Relaxed crystal structures

LaZr9O20 (P1), relaxed in r2SCAN:
{"group": "P1", "cell": {"a": 6.369, "b": 7.333, "c": 8.425, "alpha": 75.19, "beta": 77.26, "gamma": 71.09}, "sites": [["La", "1a", -0.0005, -0.0017, 0.0002], ["Zr", "1a", 0.1982, 0.3097, 0.6034], ["Zr", "1a", 0.2042, 0.8151, 0.6034], ["Zr", "1a", 0.3876, 0.1026, 0.2209], ["Zr", "1a", 0.4182, 0.6161, 0.2086], ["Zr", "1a", 0.5881, 0.9139, 0.8062], ["Zr", "1a", 0.6098, 0.4273, 0.7934], ["Zr", "1a", 0.794, 0.7022, 0.4175], ["Zr", "1a", 0.804, 0.2099, 0.4014], ["Zr", "1a", 0.9769, 0.5021, 0.0102], ["O", "1a", 0.0221, 0.2074, 0.1708], ["O", "1a", 0.133, 0.5645, 0.4226], ["O", "1a", 0.1518, 0.6472, 0.0929], ["O", "1a", 0.1806, 0.1349, 0.4433], ["O", "1a", 0.2421, 0.9838, 0.7498], ["O", "1a", 0.3171, 0.5166, 0.6894], ["O", "1a", 0.3432, 0.3542, 0.0059], ["O", "1a", 0.3996, 0.9186, 0.052], ["O", "1a", 0.4083, 0.7928, 0.3716], ["O", "1a", 0.5124, 0.3152, 0.283], ["O", "1a", 0.5332, 0.1593, 0.6024], ["O", "1a", 0.5982, 0.7265, 0.6439], ["O", "1a", 0.6222, 0.5825, 0.9652], ["O", "1a", 0.6679, 0.1326, 0.8807], ["O", "1a", 0.7227, 0.9593, 0.2451], ["O", "1a", 0.7698, 0.547, 0.2409], ["O", "1a", 0.8138, 0.3868, 0.5571], ["O", "1a", 0.9165, 0.9131, 0.5008], ["O", "1a", 0.9274, 0.7721, 0.8309], ["O", "1a", 0.9814, 0.3438, 0.8278]]}

Zr3SiO8 (I-42m), relaxed in LDA:
{"group": "I-42m", "cell": {"a": 4.916, "c": 10.29}, "sites": [["Zr", "2a", 0, 0, 0], ["Zr", "4d", 0, 0.5, 0.25], ["Si", "2b", 0, 0, 0.5], ["O", "8i", 0.1909, 0.1909, 0.1598], ["O", "8i", 0.2022, 0.2022, 0.4143]]}
